Relaxed crystal structures

V3Co (Pm-3n), relaxed in r2SCAN:
{"group": "Pm-3n", "cell": {"a": 4.616}, "sites": [["V", "6c", 0.25, 0, 0.5], ["Co", "2a", 0, 0, 0]]}

VMn (Pm-3m), no spin, relaxed in r2SCAN:
{"group": "Pm-3m", "cell": {"a": 2.854}, "sites": [["V", "1a", 0, 0, 0], ["Mn", "1b", 0.5, 0.5, 0.5]]}

VFeP (Pnma), relaxed in r2SCAN:
{"group": "Pnma", "cell": {"a": 5.856, "b": 3.486, "c": 6.623}, "sites": [["V", "4c", 0.0234, 0.25, 0.6761], ["Fe", "4c", 0.1428, 0.25, 0.0628], ["P", "4c", 0.7707, 0.25, 0.1218]]}

TaV3Re4 (Im-3m), relaxed in r2SCAN:
{"group": "Im-3m", "cell": {"a": 6.138}, "sites": [["Ta", "2a", 0, 0, 0], ["V", "6b", 0, 0.5, 0.5], ["Re", "8c", 0.25, 0.25, 0.25]]}

TaRe (Pm-3m), no spin, relaxed in r2SCAN:
{"group": "Pm-3m", "cell": {"a": 3.187}, "sites": [["Ta", "1a", 0, 0, 0], ["Re", "1b", 0.5, 0.5, 0.5]]}

V3Re2Os2Al (R-3m), relaxed in r2SCAN:
{"group": "R-3m", "cell": {"a": 4.247, "c": 20.987}, "sites": [["Al", "3a", 0, 0, 0], ["Re", "6c", 0, 0, 0.1265], ["V", "6c", 0, 0, 0.2509], ["Os", "6c", 0, 0, 0.3769], ["V", "3b", 0, 0, 0.5]]}

V2ReOs2Al (P-3m1), relaxed in r2SCAN:
{"group": "P-3m1", "cell": {"a": 4.242, "c": 10.469}, "sites": [["V", "1a", 0, 0, 0], ["V", "1b", 0, 0, 0.5], ["Os", "2d", "1/3", "2/3", 0.082], ["V", "2d", "1/3", "2/3", 0.3309], ["Re", "2d", "1/3", "2/3", 0.5813], ["Al", "2d", "1/3", "2/3", 0.8344], ["Os", "2c", 0, 0, 0.2518]]}

V2Os3Be (P-3m1), no spin, relaxed in r2SCAN:
{"group": "P-3m1", "cell": {"a": 4.157, "c": 5.128}, "sites": [["Be", "1a", 0, 0, 0], ["Os", "1b", 0, 0, 0.5], ["Os", "2d", "1/3", "2/3", 0.1661], ["V", "2d", "1/3", "2/3", 0.6795]]}

VFeSb (F-43m), relaxed in r2SCAN:
{"group": "F-43m", "cell": {"a": 5.856}, "sites": [["V", "4a", 0, 0, 0], ["Sb", "4b", 0.5, 0.5, 0.5], ["Fe", "4c", 0.25, 0.25, 0.25]]}
